Relaxed surfaces of Hf2Nb9Tc (Pmma)

Miller indices refer to the conventional cell with roughly a = 4.7 Å, b = 3.3 Å, c = 28.1 Å. A slab's termination, or an adsorbate's site, needn't be the most stable one. Unless it was free, the lattice is the bulk crystal's, which may come from another functional.

A (001) slab (4 Hf, 18 Nb and 2 Tc atoms), relaxed in r2SCAN:
24
Lattice="3.3057 0 0 0 4.7027 0 0 0 40.8936" pbc="T T F"
Hf 1.653 1.176 7.658
Nb 0 3.527 7.837
Nb 1.653 3.527 9.998
Nb 0 1.176 10.054
Nb 0 3.527 12.31
Nb 1.653 1.176 12.381
Nb 0 1.176 14.649
Nb 1.653 3.527 14.699
Nb 1.653 1.176 16.878
Nb 0 3.527 17.103
Tc 1.653 3.527 19.234
Hf 0 1.176 19.379
Hf 0 3.527 21.514
Tc 1.653 1.176 21.66
Nb 0 1.176 23.791
Nb 1.653 3.527 24.016
Nb 1.653 1.176 26.195
Nb 0 3.527 26.245
Nb 1.653 3.527 28.512
Nb 0 1.176 28.584
Nb 0 3.527 30.839
Nb 1.653 1.176 30.896
Nb 0 1.176 33.057
Hf 1.653 3.527 33.236

A (100) slab (12 Hf, 54 Nb and 6 Tc atoms), relaxed in r2SCAN:
72
Lattice="3.3057 0 0 0 28.1576 0 0 0 26.7568" pbc="T T F"
Nb 0 12.556 7.341
Hf 1.653 15.207 7.367
Nb 1.653 10.426 7.536
Nb 0 8.112 7.639
Nb 0 17.809 7.551
Nb 1.653 20.061 7.597
Nb 0 3.361 7.724
Nb 1.653 5.807 7.701
Nb 0 22.344 7.655
Nb 1.653 24.54 7.652
Hf 0 27.194 7.715
Tc 1.653 1.355 7.806
Hf 1.653 12.93 9.673
Nb 0 15.442 9.658
Nb 0 10.48 9.818
Nb 1.653 17.647 9.775
Nb 0 5.867 9.944
Nb 1.653 8.134 9.892
Nb 0 19.94 9.858
Nb 1.653 22.344 9.905
Nb 0 24.757 9.856
Tc 1.653 26.988 9.886
Hf 0 1.149 10.007
Nb 1.653 3.607 9.982
Hf 1.653 15.17 12.113
Nb 0 8.27 12.245
Nb 1.653 10.542 12.185
Nb 0 12.658 12.165
Nb 0 17.641 12.151
Nb 1.653 19.968 12.192
Nb 0 22.257 12.203
Nb 1.653 24.575 12.177
Hf 0 27.079 12.213
Tc 1.653 1.237 12.28
Nb 0 3.412 12.303
Nb 1.653 5.837 12.274
Hf 0 1.078 14.544
Nb 0 19.887 14.512
Nb 1.653 22.32 14.483
Nb 0 24.746 14.453
Tc 1.653 26.921 14.476
Nb 1.653 3.583 14.58
Nb 0 5.9 14.553
Nb 1.653 8.19 14.565
Nb 0 10.517 14.605
Hf 1.653 12.988 14.644
Nb 0 15.499 14.592
Nb 1.653 17.615 14.572
Hf 0 27.008 16.75
Nb 0 22.29 16.813
Nb 1.653 24.551 16.775
Tc 1.653 1.17 16.871
Nb 0 3.401 16.901
Nb 1.653 5.814 16.852
Nb 0 8.218 16.898
Nb 0 17.678 16.939
Nb 1.653 20.024 16.865
Nb 1.653 10.511 16.982
Nb 0 12.716 17.099
Hf 1.653 15.228 17.084
Hf 0 0.964 19.042
Nb 0 24.797 19.033
Tc 1.653 26.803 18.951
Nb 1.653 3.618 19.105
Nb 0 5.814 19.102
Nb 0 20.046 19.118
Nb 1.653 22.35 19.056
Nb 1.653 8.096 19.16
Nb 0 10.349 19.206
Nb 1.653 17.732 19.221
Hf 1.653 12.951 19.39
Nb 0 15.602 19.416

A (116) slab (20 Hf, 90 Nb and 10 Tc atoms), relaxed in r2SCAN:
120
Lattice="5.7483 0 0 -0.0906 32.4984 0 0 0 24.6672" pbc="T T F"
Nb 4.624 19.296 7.544
Hf 1.724 19.591 7.523
Hf 5.52 22.323 7.501
Nb 3.805 0.558 7.706
Nb 0.881 16.64 7.726
Nb 3.824 16.734 7.713
Nb 2.642 22.618 7.65
Nb 0.838 25.221 7.681
Nb 3.703 25.228 7.658
Nb 4.664 27.8 7.691
Nb 1.777 27.889 7.73
Nb 2.799 30.531 7.726
Nb 0.932 0.862 7.845
Hf 4.81 3.44 7.833
Hf 2.832 5.894 7.792
Nb -0.006 14.008 7.798
Nb 5.602 30.553 7.769
Tc 1.906 3.284 7.86
Tc 0.009 6.18 7.948
Nb 0.913 8.605 7.865
Nb 3.841 8.795 7.896
Nb 1.937 11.354 7.866
Nb 4.797 11.431 7.85
Nb 2.849 14.064 7.85
Nb 2.803 18.107 9.743
Hf 3.707 20.957 9.749
Nb 0.853 21.084 9.849
Nb 1.774 23.748 9.861
Nb 4.634 23.788 9.854
Nb 2.744 26.453 9.923
Nb 5.627 26.495 9.942
Nb 0.838 29.162 9.947
Nb 1.807 31.804 9.932
Tc 5.73 1.982 9.991
Nb 4.776 7.309 10.049
Nb 4.761 15.439 10.021
Nb 1.878 15.451 10.026
Hf 5.677 18.236 9.977
Nb 3.714 29.182 9.966
Nb 4.665 31.923 10.044
Hf 2.867 2.089 10.073
Hf 0.94 4.635 10.053
Tc 3.815 4.744 10.078
Nb 1.914 7.447 10.11
Nb -0.007 10.063 10.087
Nb 2.879 10.093 10.111
Nb 3.818 12.749 10.089
Nb 0.949 12.785 10.1
Nb 5.637 22.4 12.187
Nb 0.828 25.031 12.199
Nb 5.649 30.413 12.215
Tc 3.816 0.632 12.288
Hf 0.943 0.757 12.347
Hf 4.76 3.294 12.32
Nb 2.844 5.958 12.32
Nb 0.908 16.617 12.317
Hf 1.823 19.575 12.253
Nb 2.782 22.409 12.255
Nb 3.705 25.122 12.25
Nb 1.792 27.816 12.257
Nb 4.668 27.769 12.253
Nb 2.768 30.591 12.347
Tc 1.887 3.419 12.38
Nb 3.82 8.733 12.411
Nb 0.944 8.78 12.414
Nb 1.907 11.428 12.417
Nb 2.83 14.14 12.412
Hf 3.79 16.975 12.414
Nb 4.704 19.932 12.35
Nb 5.712 6.136 12.453
Nb 4.784 11.519 12.468
Nb -0.025 14.15 12.48
Hf 2.836 1.962 14.594
Nb 0.947 4.626 14.623
Nb 0.852 21.11 14.647
Nb 3.734 21.098 14.641
Nb 1.794 23.8 14.578
Nb 4.663 23.765 14.567
Nb 2.733 26.456 14.556
Nb 5.62 26.486 14.58
Nb 3.698 29.102 14.557
Nb 0.836 29.241 14.619
Tc 1.797 31.805 14.59
Hf 4.672 31.914 14.615
Tc 5.722 2.069 14.676
Nb 3.805 4.745 14.735
Nb 1.898 7.368 14.701
Nb 4.774 7.387 14.721
Nb -0.015 10.055 14.726
Nb 2.868 10.097 14.744
Hf 5.684 18.314 14.69
Nb 0.978 12.762 14.813
Nb 3.839 12.802 14.806
Nb 4.759 15.465 14.819
Hf 1.905 15.593 14.918
Nb 2.81 18.442 14.925
Tc 5.604 30.37 16.719
Hf 0.893 0.611 16.834
Tc 3.797 0.767 16.807
Nb 4.771 3.189 16.822
Nb 2.763 22.485 16.817
Nb 0.815 25.118 16.817
Nb 3.675 25.195 16.801
Nb 1.771 27.755 16.771
Nb 4.7 27.944 16.802
Nb 0.011 5.997 16.899
Nb 2.813 6.019 16.942
Nb 3.836 8.66 16.937
Nb 4.731 19.909 16.941
Nb 5.619 22.541 16.869
Hf 2.78 30.655 16.875
Nb 1.898 3.493 16.961
Nb 0.948 8.75 16.976
Nb 1.909 11.322 17.009
Nb 4.774 11.329 16.987
Nb 2.97 13.931 17.017
Nb 1.789 19.815 16.954
Hf 3.888 16.959 17.144
Nb 0.989 17.253 17.123
Hf 0.093 14.226 17.166
